Relaxed crystal structures

MgZnBe2Te4 (Pc), relaxed in r2SCAN+rVV10:
{"group": "Pn", "cell": {"a": 8.424, "b": 7.228, "c": 6.906, "beta": 89.95}, "sites": [["Be", "2a", 0.25, 0.323, 0], ["Be", "2a", 0.4982, 0.83, 0.0002], ["Mg", "2a", 0.7482, 0.3375, 0.0006], ["Zn", "2a", 0.0011, 0.8373, 0.0013], ["Te", "2a", 0.2375, 0.3062, 0.356], ["Te", "2a", 0.7614, 0.3491, 0.4014], ["Te", "2a", 0.9794, 0.8506, 0.3832], ["Te", "2a", 0.5192, 0.8263, 0.356]]}

MgCdBe2Te4 (Pc), relaxed in r2SCAN+rVV10:
{"group": "Pn", "cell": {"a": 8.61, "b": 7.311, "c": 7.021, "beta": 89.94}, "sites": [["Be", "2a", 0.25, 0.324, 0], ["Be", "2a", 0.498, 0.8236, 0.0005], ["Mg", "2a", 0.7468, 0.3375, -0.0006], ["Cd", "2a", 0.0014, 0.837, 0.0022], ["Te", "2a", 0.2264, 0.3127, 0.3498], ["Te", "2a", 0.7724, 0.3555, 0.3945], ["Te", "2a", 0.9784, 0.8544, 0.4025], ["Te", "2a", 0.5192, 0.8069, 0.3502]]}

MgCdBe2Te4 (I-4), relaxed in r2SCAN+rVV10:
{"group": "I-4", "cell": {"a": 6.138, "c": 11.719}, "sites": [["Be", "2a", 0, 0, 0], ["Be", "2c", 0, 0.5, 0.25], ["Mg", "2b", 0, 0, 0.5], ["Cd", "2d", 0, 0.5, 0.75], ["Te", "8g", 0.2028, 0.2531, 0.1234]]}

CaMgBe2Te4 (I-4), relaxed in r2SCAN+rVV10:
{"group": "I-4", "cell": {"a": 6.502, "c": 10.993}, "sites": [["Be", "2a", 0, 0, 0], ["Be", "2c", 0, 0.5, 0.25], ["Mg", "2b", 0, 0, 0.5], ["Ca", "2d", 0, 0.5, 0.75], ["Te", "8g", 0.1904, 0.2649, 0.1183]]}

MgZnBe2Te4 (P21), relaxed in r2SCAN+rVV10:
{"group": "P2_1", "cell": {"a": 7.227, "b": 6.896, "c": 8.432, "beta": 90.03}, "sites": [["Be", "2a", 0.0789, 0, 0.6216], ["Be", "2a", 0.5743, 0.0008, 0.8699], ["Mg", "2a", 0.089, -0.0001, 0.1253], ["Zn", "2a", 0.5862, 0.0015, 0.3794], ["Te", "2a", 0.077, 0.3562, 0.6051], ["Te", "2a", 0.1008, 0.4, 0.147], ["Te", "2a", 0.5984, 0.3851, 0.3649], ["Te", "2a", 0.5543, 0.3568, 0.8866]]}

MgZnBe2Te4 (C2221), relaxed in r2SCAN+rVV10:
{"group": "C222_1", "cell": {"a": 10.181, "b": 10.112, "c": 8.531}, "sites": [["Be", "4a", 0.1746, 0, 0], ["Be", "4b", 0, 0.6704, 0.25], ["Mg", "4a", 0.8297, 0, 0], ["Zn", "4b", 0, 0.3279, 0.25], ["Te", "8c", 0.3142, 0.9872, 0.7715], ["Te", "8c", 0.0232, 0.8058, 0.0133]]}
